Relaxed structures from a DFT study of As on Si's site next to a vacancy of C in SiC (P63mc)

They can include metastable forms and reference structures, such as a clean host or a free molecule. Learned potentials proposed many of the starting structures, and made any amorphous part.

A periodic cell (AsC199Si199, charge +1), relaxed in HSE06:
399
Lattice="15.3638 0 0 -7.6819 13.3055 0 0 0 20.1123" pbc="T T T"
Si 6.146 0 -0.001
Si 9.218 0 -0.001
Si 7.682 2.661 -0.001
Si 6.147 5.323 -0.001
Si 9.217 5.323 -0.001
Si -4.611 7.984 -0.001
Si 4.61 7.984 -0.001
Si 7.682 7.983 -0.001
Si -6.146 10.643 -0.001
Si -3.073 10.644 -0.001
Si 0 10.645 -0.001
Si 3.073 10.644 -0.001
Si 6.145 10.643 -0.001
C 6.146 0 1.886
C 9.218 0 1.886
C 1.539 2.66 1.877
C 4.613 2.662 1.88
C 7.682 2.661 1.885
C 10.751 2.662 1.88
C 13.825 2.66 1.877
C 0 5.325 1.877
C 3.076 5.324 1.88
C 6.146 5.323 1.885
C 9.217 5.323 1.885
C 12.288 5.324 1.88
C -4.61 7.984 1.885
C -1.539 7.986 1.88
C 1.539 7.986 1.88
C 4.61 7.984 1.885
C 7.682 7.983 1.886
C -6.146 10.643 1.885
C -3.073 10.644 1.885
C 0 10.645 1.886
C 3.073 10.644 1.885
C 6.145 10.643 1.885
C -4.608 13.302 1.88
C 4.608 13.302 1.88
C 7.682 13.302 1.88
Si 0 1.771 2.495
Si 3.079 1.77 2.498
Si 6.146 1.774 2.512
Si 9.217 1.774 2.512
Si 12.284 1.77 2.498
Si -1.539 4.437 2.495
Si 1.539 4.437 2.495
Si 4.61 4.435 2.509
Si 7.682 4.435 2.513
Si 10.753 4.435 2.509
Si -3.074 7.097 2.509
Si 0 7.104 2.498
Si 3.073 7.097 2.509
Si 6.146 7.097 2.513
Si 9.218 7.097 2.513
Si -4.609 9.757 2.513
Si -1.537 9.758 2.512
Si 1.537 9.758 2.512
Si 4.609 9.757 2.513
Si 7.682 9.757 2.513
Si -6.145 12.417 2.509
Si -3.072 12.418 2.512
Si 0 12.419 2.513
Si 3.072 12.418 2.512
Si 6.145 12.417 2.509
C 0 1.771 4.384
C 3.083 1.768 4.384
C 6.146 1.774 4.406
C 9.217 1.774 4.406
C 12.28 1.768 4.384
C -1.54 4.437 4.384
C 1.539 4.437 4.384
C 4.609 4.435 4.403
C 7.682 4.435 4.406
C 10.754 4.435 4.403
C -3.073 7.097 4.403
C 0 7.108 4.384
C 3.072 7.097 4.403
C 6.145 7.096 4.406
C 9.218 7.096 4.406
C -4.61 9.757 4.406
C -1.537 9.758 4.406
C 1.537 9.758 4.406
C 4.609 9.757 4.406
C 7.682 9.757 4.406
C -6.145 12.418 4.403
C -3.073 12.417 4.406
C 0 12.419 4.407
C 3.072 12.417 4.406
C 6.145 12.418 4.403
Si 0 0 5.015
Si 3.073 0 5.018
Si 6.145 0 5.025
Si 9.218 0 5.025
Si 12.29 0 5.018
Si 1.544 2.657 4.971
Si 4.609 2.66 5.018
Si 7.682 2.662 5.026
Si 10.754 2.66 5.018
Si 13.82 2.657 4.971
Si -3.073 5.322 5.015
Si 0 5.331 4.971
Si 3.072 5.322 5.015
Si 6.145 5.323 5.024
Si 9.218 5.323 5.024
Si -4.61 7.983 5.024
Si -1.536 7.984 5.018
Si 1.536 7.984 5.018
Si 4.609 7.983 5.024
Si 7.682 7.983 5.025
Si -6.146 10.644 5.024
Si -3.074 10.644 5.026
Si 0 10.644 5.025
Si 3.073 10.644 5.026
Si 6.146 10.644 5.024
C 1.577 2.637 6.835
C 13.786 2.637 6.835
C 0 5.37 6.835
C 0 0.005 6.909
C 3.072 0.002 6.912
C 6.145 0 6.914
C 9.219 0 6.914
C 12.292 0.002 6.912
C 4.607 2.661 6.912
C 7.682 2.662 6.915
C 10.756 2.661 6.912
C -3.069 5.32 6.909
C 3.068 5.32 6.909
C 6.144 5.322 6.913
C 9.22 5.322 6.913
C -4.609 7.982 6.913
C -1.536 7.982 6.912
C 1.535 7.982 6.913
C 4.608 7.982 6.913
C 7.682 7.983 6.914
C -6.146 10.646 6.913
C -3.074 10.644 6.915
C 0 10.644 6.914
C 3.073 10.644 6.915
C 6.146 10.646 6.913
Si 1.536 0.888 7.527
Si 4.609 0.887 7.539
Si 7.682 0.887 7.541
Si 10.755 0.887 7.539
Si 13.827 0.888 7.527
Si 3.072 3.547 7.527
Si 6.144 3.549 7.539
Si 9.219 3.549 7.539
Si 12.292 3.548 7.527
Si -1.536 6.209 7.527
Si 1.535 6.209 7.527
Si 4.608 6.209 7.539
Si 7.682 6.209 7.541
Si 10.756 6.209 7.539
Si -3.073 8.869 7.539
Si 0 8.87 7.539
Si 3.073 8.869 7.539
Si 6.145 8.87 7.541
Si 9.218 8.87 7.541
Si -4.611 11.532 7.539
Si -1.537 11.531 7.541
Si 1.536 11.531 7.541
Si 4.61 11.532 7.539
Si 7.682 11.533 7.539
As 0 3.548 7.56
C 1.504 0.933 9.43
C 4.603 0.891 9.433
C 7.682 0.888 9.434
C 10.76 0.891 9.433
C 13.86 0.933 9.431
C 6.132 3.549 9.434
C 9.231 3.549 9.434
C 3.017 3.553 9.43
C 12.347 3.554 9.431
C -1.514 6.159 9.43
C 1.513 6.158 9.43
C 4.602 6.205 9.435
C 7.682 6.208 9.434
C 10.761 6.205 9.435
C -3.067 8.859 9.434
C 0 8.864 9.433
C 3.066 8.858 9.434
C 6.144 8.871 9.434
C 9.22 8.871 9.434
C -4.617 11.543 9.434
C -1.537 11.531 9.434
C 1.537 11.531 9.434
C 4.616 11.543 9.434
C 7.682 11.54 9.435
Si 0 0.002 10.063
Si 3.07 0.016 10.062
Si 6.145 0 10.056
Si 9.218 0 10.056
Si 12.293 0.016 10.062
Si 4.594 2.655 10.062
Si 7.682 2.659 10.057
Si 10.77 2.655 10.062
Si -3.071 5.321 10.063
Si 3.071 5.321 10.063
Si 6.143 5.323 10.057
Si 9.22 5.323 10.057
Si -4.609 7.981 10.057
Si -1.524 7.973 10.062
Si 1.523 7.973 10.062
Si 4.609 7.981 10.057
Si 7.682 7.983 10.056
Si -6.147 10.646 10.057
Si -3.071 10.645 10.057
Si 0 10.644 10.056
Si 3.071 10.646 10.057
Si 6.147 10.646 10.057
Si -1.525 2.668 10.153
Si 1.525 2.667 10.153
Si -0.001 5.309 10.153
C 0 0.004 11.948
C 3.068 0.005 11.944
C 6.144 0.001 11.94
C 9.219 0.001 11.94
C 12.295 0.005 11.944
C 4.603 2.662 11.944
C 7.682 2.662 11.94
C 10.76 2.662 11.944
C -3.069 5.32 11.948
C 3.069 5.32 11.948
C 6.144 5.322 11.942
C 9.219 5.322 11.942
C -4.609 7.982 11.942
C -1.535 7.978 11.944
C 1.534 7.978 11.944
C 4.608 7.982 11.942
C 7.682 7.983 11.941
C -6.146 10.645 11.942
C -3.074 10.644 11.94
C 0 10.643 11.94
C 3.074 10.644 11.94
C 6.146 10.645 11.942
C 1.538 2.66 11.999
C 13.825 2.66 11.999
C 0 5.324 11.999
Si 0 1.764 12.612
Si 3.084 1.767 12.596
Si 6.146 1.774 12.572
Si 9.217 1.774 12.572
Si 12.279 1.768 12.596
Si -1.546 4.44 12.612
Si 1.545 4.44 12.612
Si 4.611 4.437 12.577
Si 7.682 4.436 12.572
Si 10.753 4.437 12.577
Si -3.075 7.097 12.577
Si 0 7.11 12.596
Si 3.075 7.097 12.577
Si 6.146 7.097 12.573
Si 9.217 7.097 12.573
Si -4.61 9.757 12.572
Si -1.537 9.758 12.572
Si 1.537 9.758 12.572
Si 4.61 9.757 12.572
Si 7.682 9.757 12.573
Si -6.146 12.416 12.577
Si -3.073 12.417 12.572
Si 0 12.419 12.571
Si 3.072 12.418 12.572
Si 6.146 12.416 12.577
C 0 1.772 14.487
C 3.077 1.772 14.477
C 6.145 1.775 14.461
C 9.218 1.775 14.461
C 12.286 1.772 14.478
C -1.539 4.436 14.487
C 1.538 4.436 14.487
C 4.609 4.435 14.466
C 7.682 4.435 14.462
C 10.755 4.435 14.466
C -3.073 7.096 14.466
C 0 7.101 14.478
C 3.072 7.096 14.466
C 6.145 7.096 14.463
C 9.218 7.096 14.463
C -4.61 9.757 14.462
C -1.537 9.757 14.461
C 1.537 9.757 14.461
C 4.609 9.757 14.462
C 7.682 9.757 14.463
C -6.146 12.419 14.466
C -3.073 12.418 14.461
C 0 12.419 14.461
C 3.073 12.418 14.461
C 6.145 12.419 14.466
Si 6.146 0 15.084
Si 9.218 0 15.084
Si 1.54 2.659 15.101
Si 4.613 2.662 15.092
Si 7.682 2.662 15.085
Si 10.75 2.662 15.092
Si 13.823 2.659 15.101
Si 0 5.327 15.101
Si 3.077 5.325 15.096
Si 6.147 5.323 15.086
Si 9.217 5.323 15.086
Si 12.286 5.325 15.096
Si -4.611 7.984 15.086
Si -1.539 7.987 15.092
Si 1.539 7.987 15.092
Si 4.61 7.984 15.086
Si 7.682 7.983 15.086
Si -6.146 10.643 15.086
Si -3.073 10.644 15.085
Si 0 10.645 15.084
Si 3.073 10.644 15.085
Si 6.145 10.643 15.086
Si -4.608 13.302 15.092
Si 4.607 13.302 15.092
Si 7.682 13.3 15.096
C 6.146 0 16.969
C 9.218 0 16.969
C 1.538 2.66 16.979
C 4.611 2.662 16.973
C 7.682 2.661 16.969
C 10.752 2.662 16.973
C 13.826 2.66 16.979
C 0 5.324 16.979
C 3.075 5.324 16.976
C 6.146 5.323 16.97
C 9.217 5.323 16.97
C 12.288 5.324 16.976
C -4.61 7.984 16.97
C -1.538 7.985 16.973
C 1.538 7.985 16.973
C 4.61 7.984 16.97
C 7.682 7.983 16.97
C -6.146 10.644 16.97
C -3.073 10.645 16.969
C 0 10.645 16.969
C 3.072 10.645 16.969
C 6.145 10.644 16.97
C -4.609 13.304 16.973
C 4.608 13.304 16.973
C 7.682 13.303 16.976
Si 1.537 0.884 17.603
Si 4.61 0.886 17.6
Si 7.682 0.887 17.599
Si 10.753 0.886 17.6
Si 13.826 0.884 17.603
Si 0 3.548 17.604
Si 3.075 3.549 17.603
Si 6.147 3.549 17.6
Si 9.216 3.549 17.6
Si 12.288 3.549 17.603
Si -1.539 6.211 17.603
Si 1.538 6.211 17.603
Si 4.612 6.211 17.601
Si 7.682 6.21 17.6
Si 10.752 6.211 17.601
Si -3.075 8.872 17.6
Si 0 8.872 17.6
Si 3.074 8.872 17.6
Si 6.146 8.87 17.6
Si 9.217 8.87 17.6
Si -4.609 11.529 17.6
Si -1.537 11.531 17.599
Si 1.536 11.531 17.599
Si 4.609 11.529 17.6
Si 7.682 11.528 17.601
C 1.537 0.885 19.49
C 4.61 0.887 19.49
C 7.682 0.887 19.49
C 10.754 0.887 19.49
C 13.827 0.885 19.49
C 0 3.548 19.491
C 3.075 3.549 19.49
C 6.147 3.549 19.49
C 9.216 3.549 19.49
C 12.289 3.549 19.49
C -1.538 6.211 19.49
C 1.538 6.211 19.49
C 4.611 6.211 19.491
C 7.682 6.21 19.49
C 10.752 6.211 19.491
C -3.075 8.871 19.49
C 0 8.871 19.49
C 3.074 8.871 19.49
C 6.146 8.87 19.49
C 9.217 8.87 19.49
C -4.609 11.529 19.49
C -1.537 11.531 19.49
C 1.536 11.531 19.49
C 4.609 11.529 19.49
C 7.682 11.529 19.491
Si 1.538 2.66 20.106
Si 4.612 2.662 20.108
Si 10.752 2.662 20.108
Si 13.826 2.66 20.106
Si 0 5.324 20.106
Si 3.075 5.324 20.108
Si 12.288 5.324 20.108
Si -1.538 7.986 20.108
Si 1.538 7.986 20.108
Si -4.608 13.303 20.108
Si 4.608 13.303 20.108
Si 7.682 13.302 20.108

A periodic cell (AsC199Si199, net moment 1 μB), relaxed in HSE06:
399
Lattice="15.3638 0 0 -7.6819 13.3055 0 0 0 20.1123" pbc="T T T"
Si 9.221 -0.001 -0.001
Si 12.294 -0.001 0
Si 10.755 2.661 -0.002
Si -3.074 5.323 -0.001
Si 6.146 5.321 -0.001
Si 9.218 5.322 -0.001
Si -4.61 7.984 -0.001
Si -1.536 7.983 -0.001
Si 1.538 7.981 0
Si 4.609 7.982 0.002
Si 7.682 7.983 0
Si -6.145 10.644 -0.001
Si 0.002 10.642 -0.001
Si 3.075 10.643 0.001
Si 6.147 10.645 0.002
C 0.005 0.001 1.884
C 12.296 -0.001 1.887
C -1.537 2.663 1.882
C 1.541 2.658 1.878
C 4.617 2.659 1.875
C 7.686 2.659 1.882
C 10.756 2.661 1.884
C -0.002 5.321 1.883
C 3.074 5.317 1.884
C 6.146 5.32 1.885
C 9.218 5.322 1.885
C 12.289 5.323 1.885
C -4.61 7.984 1.885
C -1.536 7.982 1.884
C 1.54 7.979 1.887
C 4.609 7.98 1.889
C 7.682 7.983 1.886
C -6.143 10.645 1.885
C -3.069 10.641 1.882
C 0.005 10.64 1.885
C 3.077 10.642 1.888
C 6.148 10.645 1.889
C -4.604 13.299 1.875
C -1.53 13.301 1.881
C 1.542 13.303 1.885
Si 0.001 1.777 2.503
Si 3.084 1.767 2.494
Si 6.152 1.769 2.508
Si 9.221 1.772 2.513
Si 12.291 1.774 2.512
Si -1.539 4.437 2.511
Si 1.534 4.432 2.504
Si 4.611 4.429 2.512
Si 7.682 4.433 2.513
Si 10.753 4.435 2.514
Si -3.074 7.097 2.514
Si 0 7.096 2.512
Si 3.074 7.088 2.519
Si 6.146 7.093 2.515
Si 9.218 7.096 2.514
Si -4.607 9.758 2.513
Si -1.533 9.756 2.513
Si 1.541 9.753 2.515
Si 4.613 9.755 2.518
Si 7.685 9.758 2.515
Si -6.14 12.42 2.512
Si -3.066 12.415 2.508
Si 0.007 12.414 2.512
Si 3.079 12.416 2.515
Si 6.153 12.421 2.519
C -0.005 1.783 4.397
C 3.099 1.758 4.375
C 6.159 1.764 4.398
C 9.222 1.77 4.404
C 12.288 1.775 4.404
C -1.545 4.44 4.405
C 1.526 4.433 4.399
C 4.608 4.423 4.405
C 7.68 4.431 4.405
C 10.75 4.436 4.406
C -3.076 7.1 4.406
C -0.002 7.098 4.404
C 3.073 7.078 4.415
C 6.146 7.091 4.407
C 9.217 7.097 4.406
C 1.545 9.749 4.408
C -4.606 9.761 4.405
C -1.531 9.755 4.404
C 4.617 9.752 4.412
C 7.687 9.759 4.407
C -6.136 12.426 4.405
C -3.058 12.412 4.398
C 0.014 12.41 4.403
C 3.084 12.415 4.408
C 6.161 12.426 4.414
Si 0.02 0.023 5.032
Si 12.301 0.001 5.029
Si 1.561 2.644 4.986
Si 4.624 2.646 5.02
Si 7.687 2.656 5.026
Si 10.751 2.662 5.028
Si 13.817 2.667 5.017
Si -0.01 5.327 5.017
Si 3.063 5.293 5.032
Si 6.141 5.314 5.026
Si 9.213 5.323 5.028
Si 12.281 5.328 5.029
Si -4.613 7.988 5.028
Si -1.539 7.986 5.028
Si 1.54 7.974 5.029
Si 4.608 7.972 5.03
Si 7.68 7.984 5.027
Si -3.066 10.643 5.026
Si 0.009 10.637 5.026
Si 3.081 10.64 5.029
Si -6.141 10.652 5.026
Si 6.154 10.65 5.03
Si -4.588 13.3 5.02
Si -1.521 13.296 5.022
Si 1.547 13.301 5.026
C 12.308 0.006 6.915
C 0.073 0.115 6.915
C 4.652 2.624 6.901
C 7.687 2.655 6.913
C 10.736 2.665 6.914
C 13.742 2.672 6.907
C 3.01 5.201 6.916
C 6.134 5.309 6.912
C 9.203 5.326 6.914
C 12.266 5.336 6.917
C -0.052 5.39 6.907
C -1.549 7.998 6.914
C 1.539 7.966 6.915
C 4.597 7.955 6.916
C 7.676 7.986 6.913
C 10.744 7.994 6.914
C -3.065 10.644 6.913
C 0.013 10.632 6.913
C 3.084 10.638 6.915
C -6.14 10.661 6.912
C 6.164 10.669 6.916
C -4.555 13.287 6.901
C -1.5 13.285 6.908
C 1.554 13.3 6.913
Si 4.655 0.86 7.532
Si 7.7 0.881 7.541
Si 10.763 0.891 7.543
Si 13.84 0.907 7.545
Si 1.709 1.03 7.542
Si 3.037 3.328 7.545
As 0.04 3.525 7.51
Si 6.149 3.536 7.54
Si 9.207 3.55 7.543
Si 1.526 6.188 7.545
Si 4.577 6.151 7.544
Si 7.666 6.211 7.542
Si 10.734 6.221 7.544
Si -3.08 8.88 7.543
Si 0.001 8.861 7.543
Si 3.072 8.861 7.543
Si 6.144 8.871 7.543
Si 9.209 8.883 7.542
Si -4.597 11.535 7.54
Si -1.522 11.519 7.541
Si 1.546 11.526 7.542
Si 4.617 11.537 7.542
Si 7.716 11.588 7.543
Si 12.249 3.569 7.551
Si -1.575 6.236 7.552
C 1.547 0.906 9.442
C 4.62 0.881 9.428
C 7.687 0.885 9.434
C 10.756 0.891 9.435
C 13.828 0.901 9.435
C 3.063 3.531 9.444
C 6.14 3.544 9.433
C 9.209 3.551 9.436
C 12.273 3.558 9.44
C -1.554 6.22 9.44
C 1.525 6.202 9.436
C 4.597 6.199 9.432
C 7.671 6.211 9.434
C 10.742 6.217 9.436
C -3.08 8.877 9.436
C -0.003 8.868 9.435
C 3.069 8.868 9.434
C 6.14 8.873 9.433
C 9.211 8.879 9.434
C -4.608 11.539 9.433
C -1.532 11.528 9.434
C 1.539 11.53 9.434
C 4.61 11.536 9.434
C 7.685 11.548 9.432
C -0.037 3.57 9.504
Si 0.007 0.016 10.049
Si 3.063 5.309 10.05
Si 6.148 10.651 10.05
Si 3.078 0.007 10.055
Si 9.221 -0.001 10.056
Si 12.293 0.005 10.055
Si 1.529 2.666 10.083
Si 4.606 2.652 10.056
Si 7.677 2.659 10.056
Si 10.743 2.664 10.06
Si 13.799 2.669 10.075
Si -0.021 5.343 10.075
Si 6.137 5.317 10.054
Si 9.208 5.325 10.056
Si 12.277 5.33 10.062
Si -1.545 7.992 10.06
Si 1.533 7.98 10.055
Si 4.604 7.978 10.05
Si 7.676 7.987 10.054
Si 10.747 7.991 10.056
Si -3.074 10.65 10.056
Si 0.002 10.642 10.056
Si 3.074 10.644 10.055
Si -6.146 10.654 10.054
Si -1.53 13.302 10.055
C -0.001 0.007 11.94
C 3.073 0.004 11.943
C 6.147 -0.001 11.942
C 9.219 0 11.942
C 12.29 0.002 11.942
C 4.606 2.659 11.943
C 7.678 2.661 11.942
C 10.748 2.663 11.945
C 3.066 5.32 11.94
C 6.14 5.321 11.94
C 9.212 5.324 11.943
C 12.283 5.327 11.947
C -1.541 7.988 11.945
C 1.534 7.983 11.942
C 4.607 7.982 11.938
C 7.678 7.985 11.941
C 10.75 7.988 11.943
C -6.147 10.649 11.94
C -3.074 10.648 11.942
C 0 10.644 11.942
C 3.073 10.644 11.941
C 6.146 10.647 11.937
C 1.527 2.667 11.961
C 13.815 2.663 11.956
C -0.008 5.332 11.956
Si -0.008 1.777 12.579
Si 3.069 1.776 12.575
Si 6.143 1.773 12.571
Si 9.214 1.774 12.572
Si 12.283 1.774 12.578
Si -1.544 4.44 12.578
Si 1.53 4.441 12.579
Si 4.604 4.434 12.569
Si 7.677 4.435 12.57
Si 10.748 4.437 12.573
Si -3.078 7.101 12.573
Si -0.004 7.104 12.578
Si 3.07 7.095 12.568
Si 6.143 7.096 12.568
Si 9.214 7.099 12.571
Si -4.612 9.762 12.57
Si -1.538 9.761 12.572
Si 1.537 9.757 12.57
Si 4.61 9.757 12.567
Si 7.681 9.76 12.568
Si -6.147 12.424 12.569
Si -3.073 12.421 12.571
Si 0.001 12.418 12.571
Si 3.073 12.418 12.57
Si 6.146 12.422 12.568
C -0.005 1.775 14.468
C 3.07 1.775 14.465
C 6.144 1.774 14.463
C 9.216 1.774 14.463
C 12.286 1.774 14.468
C -1.541 4.438 14.468
C 1.533 4.439 14.468
C 4.606 4.435 14.462
C 7.679 4.435 14.462
C 10.751 4.436 14.464
C -3.075 7.099 14.464
C -0.002 7.101 14.468
C 3.071 7.097 14.461
C 6.144 7.097 14.461
C 9.216 7.098 14.462
C -4.611 9.76 14.462
C -1.537 9.76 14.463
C 1.536 9.758 14.462
C 4.609 9.757 14.46
C 7.681 9.759 14.461
C -6.147 12.421 14.461
C -3.073 12.42 14.463
C 0 12.418 14.462
C 3.072 12.418 14.462
C 6.144 12.419 14.461
Si 3.072 0.001 15.083
Si 6.145 0 15.083
Si 9.218 0 15.084
Si 12.29 -0.001 15.085
Si 15.362 0.001 15.084
Si 1.533 2.663 15.085
Si 4.608 2.662 15.083
Si 7.68 2.661 15.083
Si 10.751 2.662 15.086
Si 13.823 2.662 15.087
Si -0.003 5.325 15.087
Si 3.071 5.324 15.085
Si 6.143 5.323 15.082
Si 9.215 5.323 15.084
Si 12.287 5.324 15.086
Si -4.612 7.986 15.084
Si -1.539 7.986 15.086
Si 1.536 7.985 15.085
Si 4.608 7.984 15.082
Si 7.68 7.985 15.083
Si -6.147 10.646 15.082
Si -3.074 10.646 15.083
Si 0 10.645 15.084
Si 3.073 10.644 15.083
Si 6.145 10.645 15.082
C -0.001 0 16.97
C 3.073 0 16.969
C 6.147 -0.001 16.969
C 9.219 -0.001 16.97
C 12.291 -0.001 16.971
C 1.535 2.662 16.97
C 4.609 2.661 16.969
C 7.682 2.661 16.969
C 10.753 2.661 16.971
C 13.825 2.662 16.972
C -0.002 5.323 16.972
C 3.073 5.323 16.97
C 6.145 5.323 16.969
C 9.217 5.323 16.97
C 12.289 5.323 16.971
C -4.611 7.984 16.97
C -1.538 7.984 16.971
C 1.537 7.983 16.971
C 4.609 7.984 16.969
C 7.68 7.984 16.969
C -6.147 10.645 16.968
C -3.073 10.644 16.969
C 0.001 10.644 16.97
C 3.074 10.644 16.97
C 6.145 10.644 16.969
Si 1.536 0.887 17.596
Si 4.61 0.886 17.596
Si 7.683 0.887 17.597
Si 10.755 0.887 17.599
Si 13.827 0.887 17.599
Si -0.001 3.549 17.598
Si 3.073 3.548 17.596
Si 6.146 3.549 17.596
Si 9.217 3.549 17.598
Si 12.289 3.549 17.599
Si -1.538 6.21 17.599
Si 1.536 6.209 17.599
Si 4.609 6.21 17.598
Si 7.68 6.21 17.598
Si 10.753 6.21 17.599
Si -3.074 8.871 17.598
Si 0 8.87 17.599
Si 3.073 8.87 17.599
Si 6.145 8.871 17.599
Si 9.217 8.871 17.598
Si -4.609 11.531 17.596
Si -1.536 11.531 17.597
Si 1.537 11.531 17.599
Si 4.609 11.531 17.599
Si 7.681 11.531 17.598
C 1.538 0.886 19.487
C 4.612 0.885 19.487
C 7.685 0.886 19.489
C 10.757 0.887 19.491
C 13.829 0.887 19.491
C 0.001 3.548 19.489
C 3.075 3.547 19.487
C 6.149 3.548 19.487
C 9.219 3.549 19.49
C 12.291 3.549 19.49
C -1.537 6.209 19.49
C 1.537 6.208 19.491
C 4.61 6.209 19.491
C 7.681 6.21 19.49
C 10.754 6.21 19.491
C -3.073 8.869 19.49
C 0.001 8.868 19.491
C 3.074 8.869 19.492
C 6.145 8.87 19.492
C 9.218 8.87 19.49
C -4.608 11.528 19.487
C -1.534 11.529 19.489
C 1.539 11.53 19.491
C 4.61 11.531 19.492
C 7.682 11.531 19.49
Si 0.002 0 20.11
Si -1.537 2.662 20.109
Si 1.538 2.66 20.105
Si 4.613 2.66 20.105
Si 7.684 2.66 20.109
Si -0.001 5.322 20.109
Si 3.074 5.32 20.11
Si -3.071 10.643 20.109
Si -4.607 13.302 20.105
Si -1.533 13.303 20.108
